Relaxed structures: I41/amd YSi2(103) on R-3m Bi2Te2Se(0001)

3 cells of YSi2(103) on 7 of Bi2Te2Se(0001), with [33-1] along [41-50]; the film is strained by +5.0% and −3.9% in the plane and +0.3% along its normal. The learned potential PET-MAD placed the film on the substrate, for up to three pairs of terminations. DFT then relaxed up to 6 Å on each side of the interface, with the rest of the substrate held and the rest of the film rigid, and the same atoms of each slab alone.

The interface (42 Bi, 21 Se, 48 Si, 42 Te and 24 Y atoms), relaxed in r2SCAN+rVV10:
177
Lattice="-2.1532 11.1881 0 -8.6126 -7.4588 0 0 0 56" pbc="T T F"
Te -6.451 -3.725 7.243
Te -8.604 0.005 7.243
Te -4.298 0.005 7.243
Te -10.757 3.734 7.243
Te -6.451 3.734 7.243
Te -2.145 3.734 7.243
Te -4.298 7.463 7.243
Bi -8.606 -2.481 8.998
Bi -4.3 -2.481 8.998
Bi -6.453 1.248 8.998
Bi -2.147 1.248 8.998
Bi -8.606 4.977 8.998
Bi -4.3 4.977 8.998
Bi -2.147 8.707 8.998
Se -8.608 -4.969 10.849
Se -6.455 -1.24 10.849
Se -2.148 -1.24 10.849
Se -8.608 2.49 10.849
Se -4.302 2.49 10.849
Se -6.455 6.219 10.849
Se -2.148 6.219 10.849
Bi -6.46 -3.729 12.686
Bi -8.613 0 12.686
Bi -4.306 0 12.686
Bi 0 0 12.686
Bi -6.46 3.729 12.686
Bi -2.153 3.729 12.686
Bi -4.306 7.459 12.686
Te -8.613 -2.486 14.445
Te -4.306 -2.486 14.445
Te -6.46 1.243 14.445
Te -2.153 1.243 14.445
Te -8.613 4.973 14.445
Te -4.306 4.973 14.445
Te -2.153 8.702 14.445
Te -8.613 -4.973 17.549
Te -6.46 -1.243 17.549
Te -2.153 -1.243 17.549
Te -8.613 2.486 17.549
Te -4.306 2.486 17.549
Te -6.46 6.216 17.549
Te -2.153 6.216 17.549
Bi -6.46 -3.729 19.308
Bi -8.613 0 19.308
Bi -4.306 0 19.308
Bi 0 0 19.308
Bi -6.46 3.729 19.308
Bi -2.153 3.729 19.308
Bi -4.306 7.459 19.308
Se -8.613 -2.486 21.154
Se -4.306 -2.486 21.154
Se -6.46 1.243 21.154
Se -2.153 1.243 21.154
Se -8.613 4.973 21.154
Se -4.306 4.973 21.154
Se -2.153 8.702 21.154
Bi -8.613 -4.973 23.001
Bi -6.46 -1.243 23.001
Bi -2.153 -1.243 23.001
Bi -8.613 2.486 23.001
Bi -4.306 2.486 23.001
Bi -6.46 6.216 23.001
Bi -2.153 6.216 23.001
Te -6.46 -3.729 24.76
Te -8.613 0 24.76
Te -4.306 0 24.76
Te 0 0 24.76
Te -6.46 3.729 24.76
Te -2.153 3.729 24.76
Te -4.306 7.459 24.76
Te -8.613 -2.486 27.864
Te -4.306 -2.486 27.864
Te -6.46 1.243 27.864
Te -2.153 1.243 27.864
Te -8.613 4.973 27.864
Te -4.306 4.973 27.864
Te -2.153 8.702 27.864
Bi -8.613 -4.973 29.623
Bi -6.46 -1.243 29.623
Bi -2.153 -1.243 29.623
Bi -8.613 2.486 29.623
Bi -4.306 2.486 29.623
Bi -6.46 6.216 29.623
Bi -2.153 6.216 29.623
Se -6.507 -3.691 31.445
Se -4.366 0.017 31.44
Se -2.134 3.731 31.431
Se -2.157 11.164 31.434
Se -6.401 3.685 31.477
Se -4.261 7.5 31.53
Se -8.611 -0.027 31.558
Bi -2.146 1.202 33.236
Bi -8.605 4.944 33.249
Bi -8.637 -2.42 33.334
Bi -4.389 -2.446 33.275
Bi -4.291 5.03 33.299
Bi -6.49 1.231 33.383
Bi -2.234 8.717 33.377
Te -8.61 -5.1 35.034
Te -4.243 2.483 35.045
Te -6.477 6.24 35.01
Te -2.227 -1.227 35.081
Te -6.491 -1.275 35.16
Te -8.566 2.588 35.162
Te -2.185 6.267 35.155
Si -1.35 4.026 37.534
Si -6.312 -4.673 37.551
Si -4.939 5.249 37.562
Si -4.939 -0.721 38.095
Si -8.58 0.489 38.104
Si -3.546 9.225 38.123
Y -8.845 -6.109 38.205
Y -3.861 2.559 38.23
Y -7.461 3.758 38.213
Si -2.788 -0.243 38.817
Si -6.402 0.959 38.755
Si -9.991 2.214 38.785
Y -7.518 -2.264 38.933
Y -2.519 6.436 38.898
Y -6.079 7.69 38.98
Si -6.496 -5.129 39.788
Si -1.48 3.588 39.775
Si -5.092 4.806 39.801
Si -2.217 1.405 40.45
Si -5.842 2.61 40.433
Si -9.413 3.871 40.436
Si -5.885 -3.336 41.249
Si -9.473 -2.09 41.236
Y -4.749 -0.085 41.243
Y -8.349 1.146 41.236
Si -4.443 6.605 41.246
Y -3.31 9.859 41.258
Y -8.413 -4.844 42.049
Si -3.695 -2.834 41.96
Si -7.286 -1.586 41.954
Si -2.263 7.114 41.954
Y -3.393 3.852 42.055
Y -6.978 5.104 42.06
Si -2.352 1.056 42.767
Si -5.94 2.299 42.767
Si -9.529 3.542 42.767
Si -3.093 -1.1 43.52
Si -6.682 0.143 43.52
Si -10.271 1.386 43.52
Y -5.654 -2.678 44.223
Y -9.243 -1.435 44.223
Y -4.219 7.267 44.223
Si -1.751 2.778 44.293
Si -5.339 4.021 44.293
Si -8.928 5.264 44.293
Si -8.184 -4.193 44.996
Y -0.692 0.043 45.042
Y -4.28 1.286 45.042
Y -7.869 2.529 45.042
Si -3.16 4.509 44.996
Si -6.749 5.752 44.996
Si -3.239 -1.508 45.795
Si -6.827 -0.265 45.795
Si -1.803 8.437 45.795
Si -7.599 -2.487 46.518
Si -2.575 6.215 46.518
Si -6.164 7.458 46.518
Y -6.567 -5.312 47.345
Y -1.543 3.39 47.345
Y -5.132 4.633 47.345
Si -2.675 0.117 47.497
Si -6.263 1.36 47.497
Si -9.852 2.603 47.497
Y -5.225 -1.441 47.979
Y -8.814 -0.198 47.979
Y -3.79 8.504 47.979
Si -0.493 0.62 48.146
Si -4.081 1.864 48.146
Si -7.67 3.107 48.146
Si -7.727 -2.863 48.787
Si -2.703 5.839 48.787
Si -6.292 7.082 48.787

The strained slab of I41/amd YSi2(103) alone (48 Si and 24 Y atoms), relaxed in r2SCAN+rVV10:
72
Lattice="-2.1532 11.1881 0 -8.6126 -7.4588 0 0 0 25.6" pbc="T T F"
Si -6.372 -4.739 7.187
Si -1.348 3.963 7.187
Si -4.937 5.206 7.187
Si -4.986 -0.737 7.766
Si -8.574 0.506 7.766
Si -3.55 9.208 7.766
Y -0.268 1.279 7.976
Y -3.857 2.522 7.976
Y -7.445 3.765 7.976
Si -2.816 -0.274 8.434
Si -6.404 0.969 8.434
Si -9.993 2.213 8.434
Y -7.528 -2.276 8.622
Y -2.504 6.426 8.622
Y -6.093 7.669 8.622
Si -6.511 -5.142 9.438
Si -1.487 3.56 9.438
Si -5.076 4.803 9.438
Si -2.25 1.357 10.125
Si -5.839 2.6 10.125
Si -9.427 3.843 10.125
Si -5.899 -3.374 10.914
Si -9.488 -2.131 10.914
Y -4.774 -0.127 10.903
Y -8.363 1.116 10.903
Si -4.464 6.571 10.914
Y -3.339 9.818 10.903
Si -3.715 -2.869 11.617
Si -7.303 -1.625 11.617
Si -2.279 7.077 11.617
Y -8.431 -4.883 11.717
Y -3.407 3.819 11.717
Y -6.996 5.062 11.717
Si -2.369 1.021 12.437
Si -5.958 2.264 12.437
Si -9.546 3.507 12.437
Si -3.111 -1.136 13.19
Si -6.7 0.107 13.19
Si -10.288 1.351 13.19
Y -5.672 -2.714 13.893
Y -9.261 -1.471 13.893
Y -4.237 7.231 13.893
Si -1.768 2.743 13.963
Si -5.357 3.986 13.963
Si -8.945 5.229 13.963
Si -8.202 -4.228 14.665
Y -0.71 0.008 14.712
Y -4.298 1.251 14.712
Y -7.887 2.494 14.712
Si -3.178 4.473 14.665
Si -6.767 5.717 14.665
Si -3.256 -1.544 15.465
Si -6.845 -0.301 15.465
Si -1.821 8.401 15.465
Si -7.617 -2.522 16.188
Si -2.593 6.18 16.188
Si -6.182 7.423 16.188
Y -6.585 -5.347 17.015
Y -1.561 3.355 17.015
Y -5.15 4.598 17.015
Si -2.692 0.081 17.166
Si -6.281 1.324 17.166
Si -9.869 2.568 17.166
Y -5.243 -1.476 17.648
Y -8.832 -0.233 17.648
Y -3.808 8.469 17.648
Si -0.51 0.585 17.815
Si -4.099 1.828 17.815
Si -7.687 3.071 17.815
Si -7.745 -2.899 18.457
Si -2.721 5.803 18.457
Si -6.309 7.046 18.457
